Relaxed structures: P42/mnm ZnF2(100) on Pm-3m SrTiO3(110)

3 cells of ZnF2(100) on 2 of SrTiO3(110), with [01-1] along [1-10]; the film is strained by +1.7% and −3.8% in the plane and +1.7% along its normal. The learned potential PET-MAD placed the film on the substrate, for up to three pairs of terminations. DFT then relaxed up to 6 Å on each side of the interface, with the rest of the substrate held and the rest of the film rigid, and the same atoms of each slab alone.

The interface (48 F, 42 O, 14 Sr, 14 Ti and 24 Zn atoms), relaxed in r2SCAN+rVV10:
142
Lattice="0 5.5182 0 -7.804 0 0 0 0 51.2" pbc="T T F"
O -5.85 4.438 6.583
O -1.948 4.438 6.583
O -7.802 2.602 7.488
O -3.9 2.602 7.488
Ti -5.852 3.034 7.611
Ti -1.95 3.034 7.611
Sr -7.802 0.075 7.665
Sr -3.901 0.075 7.665
O -5.852 1.203 8.901
O -1.95 1.203 8.901
O -5.854 3.964 9.161
O -1.952 3.964 9.161
Ti -5.851 0.065 10.389
Ti -1.949 0.065 10.389
Sr -7.803 2.793 10.435
Sr -3.901 2.793 10.435
O -3.902 5.502 10.397
O 0 5.502 10.397
O -5.853 1.38 11.781
O -1.951 1.38 11.781
O -5.853 4.139 11.781
O -1.951 4.139 11.781
Sr -3.902 0 13.161
Sr 0 0 13.161
Ti -5.853 2.759 13.161
O -3.902 2.759 13.161
Ti -1.951 2.759 13.161
O 0 2.759 13.161
O -5.853 1.38 14.541
O -1.951 1.38 14.541
O -5.853 4.139 14.541
O -1.951 4.139 14.541
Ti -5.853 0 15.92
O -3.902 0 15.92
Ti -1.951 0 15.92
O 0 0 15.92
Sr -3.902 2.759 15.92
Sr 0 2.759 15.92
O -5.853 1.38 17.3
O -1.951 1.38 17.3
O -5.853 4.139 17.3
O -1.951 4.139 17.3
Sr -3.902 0 18.679
Sr 0 0 18.679
Ti -5.853 2.759 18.679
O -3.902 2.759 18.679
Ti -1.951 2.759 18.679
O 0 2.759 18.679
O -1.976 1.294 19.999
O -5.818 4.144 20.02
O -5.827 1.388 20.086
O -1.969 4.046 20.137
O 0 5.483 21.339
Ti -1.957 0.045 21.416
Sr -7.787 2.786 21.438
Sr -3.959 2.771 21.397
Ti -5.893 0.027 21.458
O -3.878 5.493 21.502
O -1.818 1.445 22.728
O -5.935 4.03 22.73
O -5.925 1.25 22.887
O -1.839 4.25 22.989
O -3.878 2.73 23.911
Sr -3.951 -0.001 24.109
Sr -0.011 0.106 24.144
Ti -2.034 2.81 24.142
Ti -5.888 2.929 24.276
O -7.762 2.722 24.371
F -2.192 1.034 25.331
O -5.666 4.32 25.384
F -5.391 1.521 25.688
O -2.249 3.562 25.857
F -0.003 0.068 26.487
Zn -3.116 2.08 26.905
Zn -0.746 3.82 27.021
Zn -5.851 5.41 27.003
F -3.938 0.36 27.641
F -6.739 3.729 27.874
F -1.387 2.098 27.956
F -4.078 3.119 28.307
F -6.497 1.03 28.538
F -1.47 4.804 28.59
Zn -0.612 0.965 29.343
Zn -5.854 2.782 29.343
Zn -3.308 4.747 29.333
F -2.531 0.878 30.212
F -5.117 4.532 30.183
F -7.677 2.63 30.279
F -5.089 1.753 30.831
F -2.526 3.605 30.82
F -7.702 5.424 30.849
Zn -5.867 0.076 31.718
Zn -3.266 1.916 31.718
Zn -0.665 3.755 31.718
F -4.048 0.258 32.639
F -1.447 2.097 32.639
F -6.649 3.937 32.639
F -6.65 1.176 33.179
F -4.049 3.015 33.179
F -1.447 4.855 33.179
Zn -0.666 0.995 34.099
Zn -5.869 2.835 34.099
Zn -3.267 4.674 34.099
F -2.484 0.813 35.019
F -7.687 2.652 35.019
F -5.086 4.492 35.019
F -5.085 1.735 35.56
F -2.484 3.574 35.56
F -7.686 5.413 35.56
Zn -5.867 0.076 36.48
Zn -3.266 1.916 36.48
Zn -0.665 3.755 36.48
F -4.048 0.258 37.402
F -1.447 2.097 37.402
F -6.649 3.937 37.402
F -6.65 1.176 37.942
F -4.049 3.015 37.942
F -1.447 4.855 37.942
Zn -0.666 0.995 38.862
Zn -5.869 2.835 38.862
Zn -3.267 4.674 38.862
F -2.502 0.832 39.749
F -7.705 2.671 39.749
F -5.104 4.511 39.749
F -5.104 1.757 40.353
F -2.503 3.597 40.353
F -7.706 5.436 40.353
Zn -5.866 0.076 41.236
Zn -3.265 1.916 41.236
Zn -0.663 3.755 41.236
F -3.999 0.197 42.087
F -1.398 2.036 42.087
F -6.6 3.876 42.087
F -6.578 1.077 42.793
F -3.977 2.917 42.793
F -1.376 4.756 42.793
Zn -0.693 1.036 43.647
Zn -5.896 2.875 43.647
Zn -3.294 4.714 43.647
F -2.342 0.608 44.588
F -7.545 2.447 44.588
F -4.944 4.287 44.588

The strained slab of P42/mnm ZnF2(100) alone (48 F and 24 Zn atoms), relaxed in r2SCAN+rVV10:
72
Lattice="0 5.5182 0 -7.804 0 0 0 0 32" pbc="T T F"
F -4.934 1.534 6.713
F -2.333 3.373 6.713
F -7.535 5.213 6.713
Zn -5.892 0.129 7.654
Zn -3.29 1.968 7.654
Zn -0.689 3.808 7.653
F -3.959 0.152 8.492
F -1.357 1.992 8.492
F -6.561 3.832 8.493
F -6.595 1.119 9.212
F -3.994 2.959 9.212
F -1.392 4.797 9.212
Zn -0.661 1.003 10.058
Zn -5.863 2.843 10.059
Zn -3.262 4.682 10.059
F -2.504 0.851 10.939
F -7.707 2.69 10.938
F -5.106 4.53 10.938
F -5.105 1.767 11.549
F -2.504 3.607 11.549
F -7.706 5.446 11.549
Zn -5.867 0.085 12.432
Zn -3.266 1.925 12.432
Zn -0.664 3.764 12.432
F -4.048 0.267 13.353
F -1.446 2.106 13.353
F -6.649 3.946 13.353
F -6.65 1.185 13.893
F -4.048 3.024 13.893
F -1.447 4.864 13.893
Zn -0.666 1.004 14.814
Zn -5.869 2.844 14.814
Zn -3.267 4.683 14.814
F -2.484 0.822 15.734
F -7.687 2.662 15.734
F -5.085 4.501 15.734
F -5.085 1.744 16.275
F -2.483 3.583 16.275
F -7.686 5.423 16.275
Zn -5.867 0.085 17.195
Zn -3.266 1.925 17.195
Zn -0.664 3.764 17.195
F -4.048 0.267 18.116
F -1.446 2.106 18.116
F -6.649 3.946 18.116
F -6.65 1.185 18.656
F -4.048 3.024 18.656
F -1.447 4.864 18.656
Zn -0.666 1.004 19.577
Zn -5.869 2.844 19.577
Zn -3.267 4.683 19.577
F -2.502 0.841 20.463
F -7.705 2.68 20.463
F -5.103 4.52 20.463
F -5.104 1.766 21.068
F -2.503 3.606 21.068
F -7.705 5.445 21.068
Zn -5.866 0.085 21.951
Zn -3.264 1.925 21.951
Zn -0.663 3.764 21.951
F -3.999 0.206 22.801
F -1.397 2.046 22.801
F -6.6 3.885 22.801
F -6.578 1.087 23.508
F -3.977 2.926 23.508
F -1.375 4.765 23.508
Zn -0.693 1.045 24.362
Zn -5.895 2.884 24.362
Zn -3.294 4.723 24.362
F -2.342 0.617 25.302
F -7.545 2.456 25.302
F -4.943 4.296 25.302
